Relaxed surfaces of Nb3Sr2Ag4O10 (Cmmm)

Miller indices refer to the conventional cell with roughly a = 3.9 Å, b = 34.3 Å, c = 3.9 Å. A slab's termination, or an adsorbate's site, needn't be the most stable one. Unless it was free, the lattice is the bulk crystal's, which may come from another functional.

A (010) slab (4 Ag, 3 Nb, 10 O and 2 Sr atoms), relaxed in r2SCAN+rVV10 with the first 8 atoms held:
19
Lattice="3.9479 0 0 0 3.9521 0 0 0 31.1732" pbc="T T F"
Nb 0 0 13.741
O 1.974 0 13.741
O 0 1.976 13.741
O 0 0 15.693
Sr 1.974 1.976 15.89
O 1.974 0 17.613
O 0 1.976 17.614
Nb 0 0 17.975
O 0 0 7.518
Nb 0 0 9.206
O 1.974 0 9.758
O 0 1.976 9.757
Sr 1.974 1.976 11.383
O 0 0 11.859
O 0 0 19.816
Ag 1.974 0 21.339
Ag 0 1.976 21.338
Ag 0 0 23.411
Ag 1.974 1.976 23.415

A (110) slab (12 Ag, 9 Nb, 30 O and 6 Sr atoms), relaxed in r2SCAN+rVV10 with the first 19 atoms held:
57
Lattice="3.9479 0 0 0 17.5041 0 0 0 26.7531" pbc="T T F"
Ag 0 7.387 11.627
Ag 1.974 9.417 11.857
O 0 11.056 12.044
Nb 0 12.85 12.248
O 1.974 13.21 12.288
O 0 15.118 12.505
Nb 0 17.058 12.726
O 1.974 17.058 12.726
O 0 1.494 12.946
O 1.974 3.401 13.163
Nb 0 3.761 13.204
O 0 5.556 13.407
Ag 1.974 7.195 13.594
Ag 0 9.224 13.824
O 0 12.986 14.252
Sr 1.974 14.699 14.446
O 0 16.835 14.689
Sr 1.974 1.466 14.932
O 0 3.18 15.126
O 0 12.173 7.546
Ag 1.974 9.532 7.782
Ag 0 7.48 7.867
O 0 15.826 8.028
O 0 5.242 8.177
O 0 1.938 8.417
Nb 0 13.695 8.374
O 1.974 14.015 8.459
Nb 0 0.018 8.773
O 1.974 0.101 8.933
Nb 0 3.761 9.151
O 1.974 3.603 9.367
Ag 0 9.555 9.748
Ag 1.974 7.509 9.77
O 0 13.559 10.311
Sr 1.974 15.221 10.665
O 0 17.258 10.677
Sr 1.974 1.87 11.147
O 0 3.534 11.166
Ag 0 6.884 15.572
Ag 1.974 8.939 15.863
O 0 10.538 16.02
O 1.974 12.748 16.145
Nb 0 12.355 16.244
O 0 14.698 16.352
O 1.974 16.6 16.687
O 0 1.03 16.786
Nb 0 16.593 16.789
O 1.974 2.984 17.022
Nb 0 3.344 17.204
O 0 5.167 17.385
Ag 1.974 6.617 17.587
Ag 0 8.566 17.8
O 0 12.707 18.081
Sr 1.974 14.227 18.171
Sr 1.974 1.09 18.668
O 0 16.376 18.663
O 0 2.577 18.91

A (021) slab (12 Ag, 9 Nb, 30 O and 6 Sr atoms), relaxed in r2SCAN+rVV10 with the first 21 atoms held:
57
Lattice="3.9521 0 0 -1.976 17.8346 0 0 0 26.7037" pbc="T T F"
Sr 1.976 2.533 11.304
Ag 0 10.365 11.55
O 0 0.437 11.779
Ag 1.976 8.343 12.009
Sr 0 16.176 12.255
O 0 6.765 12.367
O 1.976 14.495 12.637
O 1.976 4.652 12.847
Nb 0 5.003 12.767
O 0 2.778 13.272
Ag 1.976 10.772 13.482
Nb 0 0.874 13.704
O 1.976 0.874 13.704
Ag 0 8.81 13.927
O 1.976 16.804 14.137
Nb 1.976 14.579 14.642
O 0 14.931 14.562
O 0 5.087 14.772
O 1.976 12.818 15.042
Sr 1.976 3.407 15.154
Ag 0 11.239 15.4
Ag 0 8.88 7.649
O 1.976 16.984 7.974
O 0 5.524 8.084
Ag 1.976 6.939 8.219
Sr 0 15.316 8.555
O 1.976 13.784 8.872
O 1.976 3.816 9.04
Nb 0 3.957 9.053
O 0 1.979 9.392
Ag 1.976 9.658 9.493
Nb 1.976 17.768 9.602
O 1.976 0.006 9.888
Ag 0 7.798 10.127
O 1.976 15.993 10.438
Nb 1.976 13.656 10.713
O 0 14.033 10.786
O 0 4.301 10.924
O 1.976 11.842 11.134
O 0 1.499 15.738
Ag 1.976 9.381 15.948
Sr 0 17.047 16.022
O 0 7.73 16.334
O 1.976 15.484 16.489
O 1.976 5.36 16.64
Nb 0 5.976 16.587
O 1.976 2.094 17.45
Ag 1.976 11.726 17.581
Nb 0 1.632 17.746
Ag 0 9.895 17.86
O 1.976 17.718 18.182
O 0 5.624 18.424
Nb 1.976 15.4 18.371
O 0 15.794 18.509
O 1.976 13.687 18.708
Sr 1.976 4.323 18.98
O 0 2.8 19.172

A (001) slab (12 Ag, 9 Nb, 30 O and 6 Sr atoms), relaxed in r2SCAN+rVV10 with the first 19 atoms held:
57
Lattice="3.9521 0 0 -1.976 17.3922 0 0 0 25.2698" pbc="T T F"
Nb 0 0 11.648
O 1.976 0 11.648
O 0 1.953 11.648
O 1.976 3.874 11.648
Nb 0 4.234 11.648
O 0 6.041 11.648
Ag 1.976 7.659 11.648
Ag 0 9.733 11.648
O 1.976 11.352 11.648
Nb 1.976 13.158 11.648
O 0 13.518 11.648
O 1.976 15.439 11.648
O 0 0 13.622
Sr 1.976 2.149 13.622
O 0 3.872 13.622
Ag 0 7.69 13.622
Ag 1.976 9.702 13.622
O 1.976 13.52 13.622
Sr 0 15.243 13.622
O 0 5.787 7.34
O 1.976 11.606 7.34
O 0 1.917 7.472
O 1.976 15.476 7.472
Ag 1.976 7.628 7.583
Ag 0 9.764 7.583
Nb 0 0 7.705
O 1.976 0 7.717
O 1.976 3.792 7.669
O 0 13.6 7.669
Nb 0 4.051 7.768
Nb 1.976 13.341 7.768
O 0 0 9.607
O 0 3.825 9.644
Ag 0 7.734 9.579
Ag 1.976 9.658 9.579
O 1.976 13.567 9.644
Sr 1.976 2.072 9.663
Sr 0 15.321 9.663
O 0 1.932 15.51
O 1.976 3.878 15.543
O 0 13.514 15.543
O 1.976 15.46 15.51
O 1.976 0 15.639
Ag 1.976 7.619 15.59
Ag 0 9.774 15.59
Nb 0 0 15.713
Nb 0 4.242 15.679
O 0 6.079 15.691
O 1.976 11.313 15.691
Nb 1.976 13.15 15.679
Sr 1.976 2.164 17.383
Sr 0 15.228 17.383
O 0 3.682 17.465
O 1.976 13.71 17.465
O 0 0 17.61
Ag 0 7.767 17.588
Ag 1.976 9.625 17.588
